Relaxed structures: Fm-3m Al(100) on Fm-3m BaO(100)

2 cells of Al(100) on 1 of BaO(100), with [010] along [011]; the film is strained by −1.9% and −1.9% in the plane and +2.3% along its normal. The learned potential PET-MAD placed the film on the substrate, for up to three pairs of terminations. DFT then relaxed up to 6 Å on each side of the interface, with the rest of the substrate held and the rest of the film rigid, and the same atoms of each slab alone.

The interface (Al12Ba7O7), relaxed in r2SCAN+rVV10:
26
Lattice="3.9007 0 0 0 3.9007 0 0 0 43.2" pbc="T T F"
Ba 3.9 3.9 6.686
O 1.946 1.942 6.824
O 3.893 0.004 9.357
Ba 1.953 1.954 9.416
Ba 0 0 12.196
O 1.95 1.95 12.196
O 0 0 14.954
Ba 1.95 1.95 14.954
Ba 0 0 17.712
O 1.95 1.95 17.712
Ba 1.954 1.95 20.419
O 0.005 3.897 20.478
Ba 0.008 3.899 23.175
O 1.959 1.949 23.476
Al 1.96 1.949 25.335
Al 0.011 3.9 26.399
Al 0.012 1.95 28.271
Al 1.962 3.9 28.271
Al 1.963 1.95 30.312
Al 0.012 3.9 30.365
Al 0.012 1.95 32.383
Al 1.962 3.9 32.383
Al 1.962 1.949 34.43
Al 0.012 3.899 34.43
Al 0.013 1.948 36.488
Al 1.964 3.898 36.488

The strained slab of Fm-3m Al(100) alone (Al12), relaxed in r2SCAN+rVV10:
12
Lattice="3.9007 0 0 0 3.9007 0 0 0 24" pbc="T T F"
Al 0.014 0.001 6.892
Al 1.964 1.952 6.892
Al 1.964 0.001 8.928
Al 0.014 1.951 8.928
Al 0.013 0.001 10.953
Al 1.964 1.951 10.953
Al 1.963 0.001 13.021
Al 0.013 1.951 13.021
Al 0.012 0 15.068
Al 1.962 1.95 15.068
Al 0.014 1.949 17.126
Al 1.964 3.9 17.126
